Relaxed structures from a DFT study of NiAl (Pm-3m); in shear on (110) along [001]

They can include metastable forms, forms that only their symmetry keeps from distorting, and reference structures, such as a clean host or a free molecule. Many lattices were held, and may come from another functional.

The crystal (NiAl), relaxed in r2SCAN with its shear strain held at 1.4% and its other strains free:
{"group": "C2/m", "cell": {"a": 4.047, "b": 4.045, "c": 2.86, "beta": 90.8}, "sites": [["Al", "2d", 0, 0.5, 0.5], ["Ni", "2a", 0, 0, 0]]}

The crystal (NiAl), relaxed in r2SCAN with its shear strain held at 3.5% and its other strains free:
{"group": "C2/m", "cell": {"a": 4.058, "b": 4.046, "c": 2.856, "beta": 92.0}, "sites": [["Al", "2d", 0, 0.5, 0.5], ["Ni", "2a", 0, 0, 0]]}

The crystal (NiAl), relaxed in r2SCAN with its shear strain held at 7% and its other strains free:
{"group": "C2/m", "cell": {"a": 4.093, "b": 4.05, "c": 2.842, "beta": 93.97}, "sites": [["Al", "2d", 0, 0.5, 0.5], ["Ni", "2a", 0, 0, 0]]}

The crystal (NiAl), relaxed in r2SCAN with its shear strain held at 10.5% and its other strains free:
{"group": "C2/m", "cell": {"a": 4.146, "b": 4.056, "c": 2.823, "beta": 95.88}, "sites": [["Al", "2d", 0, 0.5, 0.5], ["Ni", "2a", 0, 0, 0]]}

The crystal (NiAl), relaxed in r2SCAN with its shear strain held at 14% and its other strains free:
{"group": "C2/m", "cell": {"a": 4.214, "b": 4.061, "c": 2.802, "beta": 97.72}, "sites": [["Al", "2d", 0, 0.5, 0.5], ["Ni", "2a", 0, 0, 0]]}

The crystal (NiAl), relaxed in r2SCAN with its shear strain held at 17.5% and its other strains free:
{"group": "C2/m", "cell": {"a": 4.295, "b": 4.068, "c": 2.778, "beta": 99.49}, "sites": [["Al", "2d", 0, 0.5, 0.5], ["Ni", "2a", 0, 0, 0]]}

The crystal (NiAl), relaxed in r2SCAN with its shear strain held at 21% and its other strains free:
{"group": "C2/m", "cell": {"a": 4.384, "b": 4.074, "c": 2.756, "beta": 101.17}, "sites": [["Al", "2d", 0, 0.5, 0.5], ["Ni", "2a", 0, 0, 0]]}

The crystal (NiAl), relaxed in r2SCAN with its shear strain held at 28% and its other strains free:
{"group": "C2/m", "cell": {"a": 4.572, "b": 4.083, "c": 2.719, "beta": 104.35}, "sites": [["Al", "2d", 0, 0.5, 0.5], ["Ni", "2a", 0, 0, 0]]}

The crystal (NiAl), relaxed in r2SCAN with its shear strain held at 31.5% and its other strains free:
{"group": "C2/m", "cell": {"a": 4.672, "b": 4.095, "c": 2.697, "beta": 105.83}, "sites": [["Al", "2d", 0, 0.5, 0.5], ["Ni", "2a", 0, 0, 0]]}

The crystal (NiAl), relaxed in r2SCAN with its shear strain held at 24.5% and its other strains free:
{"group": "C2/m", "cell": {"a": 4.476, "b": 4.078, "c": 2.736, "beta": 102.79}, "sites": [["Al", "2d", 0, 0.5, 0.5], ["Ni", "2a", 0, 0, 0]]}

The crystal (NiAl), relaxed in PBEsol with its shear strain held at 1.4% and its other strains free:
{"group": "C2/m", "cell": {"a": 4.052, "b": 4.05, "c": 2.864, "beta": 90.8}, "sites": [["Al", "2d", 0, 0.5, 0.5], ["Ni", "2a", 0, 0, 0]]}

The crystal (NiAl), relaxed in PBEsol with its shear strain held at 3.5% and its other strains free:
{"group": "C2/m", "cell": {"a": 4.063, "b": 4.051, "c": 2.86, "beta": 92.0}, "sites": [["Al", "2d", 0, 0.5, 0.5], ["Ni", "2a", 0, 0, 0]]}

The crystal (NiAl), relaxed in PBEsol with its shear strain held at 7% and its other strains free:
{"group": "C2/m", "cell": {"a": 4.098, "b": 4.055, "c": 2.846, "beta": 93.97}, "sites": [["Al", "2d", 0, 0.5, 0.5], ["Ni", "2a", 0, 0, 0]]}

The crystal (NiAl), relaxed in PBEsol with its shear strain held at 10.5% and its other strains free:
{"group": "C2/m", "cell": {"a": 4.154, "b": 4.06, "c": 2.825, "beta": 95.88}, "sites": [["Al", "2d", 0, 0.5, 0.5], ["Ni", "2a", 0, 0, 0]]}

The crystal (NiAl), relaxed in PBEsol with its shear strain held at 14% and its other strains free:
{"group": "C2/m", "cell": {"a": 4.223, "b": 4.064, "c": 2.805, "beta": 97.72}, "sites": [["Al", "2d", 0, 0.5, 0.5], ["Ni", "2a", 0, 0, 0]]}

The crystal (NiAl), relaxed in PBEsol with its shear strain held at 17.5% and its other strains free:
{"group": "C2/m", "cell": {"a": 4.304, "b": 4.069, "c": 2.783, "beta": 99.48}, "sites": [["Al", "2d", 0, 0.5, 0.5], ["Ni", "2a", 0, 0, 0]]}

The crystal (NiAl), relaxed in PBEsol with its shear strain held at 21% and its other strains free:
{"group": "C2/m", "cell": {"a": 4.393, "b": 4.072, "c": 2.763, "beta": 101.17}, "sites": [["Al", "2d", 0, 0.5, 0.5], ["Ni", "2a", 0, 0, 0]]}

The crystal (NiAl), relaxed in PBEsol with its shear strain held at 28% and its other strains free:
{"group": "C2/m", "cell": {"a": 4.583, "b": 4.08, "c": 2.726, "beta": 104.33}, "sites": [["Al", "2d", 0, 0.5, 0.5], ["Ni", "2a", 0, 0, 0]]}

The crystal (NiAl), relaxed in PBEsol with its shear strain held at 31.5% and its other strains free:
{"group": "C2/m", "cell": {"a": 4.682, "b": 4.089, "c": 2.706, "beta": 105.81}, "sites": [["Al", "2d", 0, 0.5, 0.5], ["Ni", "2a", 0, 0, 0]]}

The crystal (NiAl), relaxed in PBEsol with its shear strain held at 24.5% and its other strains free:
{"group": "C2/m", "cell": {"a": 4.487, "b": 4.076, "c": 2.743, "beta": 102.78}, "sites": [["Al", "2d", 0, 0.5, 0.5], ["Ni", "2a", 0, 0, 0]]}

The crystal (NiAl), relaxed in RPBE with its shear strain held at 1.4% and its other strains free:
{"group": "C2/m", "cell": {"a": 4.125, "b": 4.123, "c": 2.916, "beta": 90.8}, "sites": [["Al", "2d", 0, 0.5, 0.5], ["Ni", "2a", 0, 0, 0]]}

The crystal (NiAl), relaxed in RPBE with its shear strain held at 3.5% and its other strains free:
{"group": "C2/m", "cell": {"a": 4.136, "b": 4.124, "c": 2.912, "beta": 92.0}, "sites": [["Al", "2d", 0, 0.5, 0.5], ["Ni", "2a", 0, 0, 0]]}

The crystal (NiAl), relaxed in RPBE with its shear strain held at 7% and its other strains free:
{"group": "C2/m", "cell": {"a": 4.173, "b": 4.129, "c": 2.897, "beta": 93.97}, "sites": [["Al", "2d", 0, 0.5, 0.5], ["Ni", "2a", 0, 0, 0]]}

The crystal (NiAl), relaxed in RPBE with its shear strain held at 10.5% and its other strains free:
{"group": "C2/m", "cell": {"a": 4.229, "b": 4.133, "c": 2.878, "beta": 95.88}, "sites": [["Al", "2d", 0, 0.5, 0.5], ["Ni", "2a", 0, 0, 0]]}

The crystal (NiAl), relaxed in RPBE with its shear strain held at 14% and its other strains free:
{"group": "C2/m", "cell": {"a": 4.301, "b": 4.138, "c": 2.857, "beta": 97.71}, "sites": [["Al", "2d", 0, 0.5, 0.5], ["Ni", "2a", 0, 0, 0]]}

The crystal (NiAl), relaxed in RPBE with its shear strain held at 17.5% and its other strains free:
{"group": "C2/m", "cell": {"a": 4.385, "b": 4.143, "c": 2.834, "beta": 99.47}, "sites": [["Al", "2d", 0, 0.5, 0.5], ["Ni", "2a", 0, 0, 0]]}

The crystal (NiAl), relaxed in RPBE with its shear strain held at 21% and its other strains free:
{"group": "C2/m", "cell": {"a": 4.477, "b": 4.145, "c": 2.814, "beta": 101.15}, "sites": [["Al", "2d", 0, 0.5, 0.5], ["Ni", "2a", 0, 0, 0]]}

The crystal (NiAl), relaxed in RPBE with its shear strain held at 28% and its other strains free:
{"group": "C2/m", "cell": {"a": 4.674, "b": 4.155, "c": 2.776, "beta": 104.3}, "sites": [["Al", "2d", 0, 0.5, 0.5], ["Ni", "2a", 0, 0, 0]]}

The crystal (NiAl), relaxed in RPBE with its shear strain held at 24.5% and its other strains free:
{"group": "C2/m", "cell": {"a": 4.573, "b": 4.149, "c": 2.794, "beta": 102.76}, "sites": [["Al", "2d", 0, 0.5, 0.5], ["Ni", "2a", 0, 0, 0]]}
